Relaxed structures: In0.25Ga0.75As0.4375P0.5625/In0.25Al0.75P on GaAs(001)

Each layer is strained to the substrate's lattice, and an alloy is one quasirandom cell.

A superlattice of the two layers (Al17As11Ga18In13P37), relaxed in r2SCAN:
96
Lattice="7.9917 0 0 0 7.9917 0 0 0 33.2986" pbc="T T T"
Ga 7.96 7.959 0.615
Ga 0.001 4.05 0.698
Ga 4.024 7.971 0.681
Ga 3.986 4.039 0.757
P 1.978 4.108 2.041
As 1.967 7.905 2.01
As 6.007 4.089 2.129
As 6.023 7.907 2.072
In 1.934 2.041 3.493
Ga 1.972 5.973 3.518
In 6.059 1.98 3.606
Ga 6.012 6.019 3.589
P 3.987 6.065 4.848
P 0.002 5.983 4.926
As 3.962 1.91 5.068
P 0.037 2.014 5.145
Ga 0.04 7.938 6.317
In 4.019 4.09 6.434
Ga 7.988 4.051 6.373
Ga 3.954 7.878 6.372
P 1.973 7.862 7.672
As 6.02 7.964 7.75
P 6.123 4.008 7.843
P 1.882 4.106 7.764
In 1.94 1.964 9.105
Ga 1.916 6.009 9.115
Ga 6.07 2.022 9.175
Ga 6.076 5.961 9.166
As 3.978 5.989 10.449
P 0.019 6.004 10.522
As 4.071 1.999 10.589
P 7.926 1.989 10.647
Ga 3.945 4.049 11.919
Ga 0.041 4.05 11.894
Ga 4.005 7.935 11.92
Ga 7.981 7.938 11.893
As 5.987 4.112 13.245
P 1.997 4.094 13.264
As 1.989 7.894 13.305
As 6.002 7.867 13.312
In 6.012 2.02 14.741
In 1.982 2.056 14.755
Ga 2.007 5.93 14.775
Ga 5.984 5.957 14.809
P 7.984 5.878 16.093
P 4.005 5.971 16.17
P 7.979 2.105 16.268
As 4.01 1.996 16.353
Al 7.957 4.033 17.587
Al 4.027 4.068 17.62
Al 4.026 7.901 17.605
In 7.961 7.944 17.566
P 1.988 4.035 18.83
P 2.089 7.957 18.911
P 5.998 4.023 18.998
P 5.903 7.97 19.064
In 2.012 2.019 20.35
Al 5.976 2.011 20.356
In 2.001 5.974 20.427
Al 5.986 5.985 20.372
P 4.093 2.007 21.805
P 7.892 1.998 21.779
P 4.117 5.986 21.808
P 7.868 5.995 21.798
Al 4.041 4.005 23.093
Al 7.939 4.002 23.092
Al 4.043 7.983 23.099
Al 7.943 7.987 23.097
P 2.004 4.091 24.318
P 1.997 7.899 24.341
P 5.994 0.006 24.477
P 5.979 3.993 24.454
In 2.019 2.011 25.77
Al 5.979 2.013 25.77
Al 2.014 5.982 25.755
Al 5.981 5.982 25.766
P 7.981 5.902 27.044
P 7.88 2.095 27.129
P 4.012 6 27.123
P 4.114 1.996 27.208
Al 4.043 4.011 28.473
Al 7.938 4.015 28.481
Al 4.051 7.983 28.493
In 7.924 7.976 28.503
P 1.998 3.987 29.671
P 2.098 0.02 29.779
P 5.983 4.01 29.894
P 5.88 0.003 30.017
In 2.027 5.969 31.217
In 2.019 2.035 31.27
Al 5.968 2.04 31.297
Al 5.965 5.969 31.269
P 7.908 5.98 32.606
P 4.082 2.039 32.746
P 7.902 2.028 32.688
P 4.08 5.971 32.684
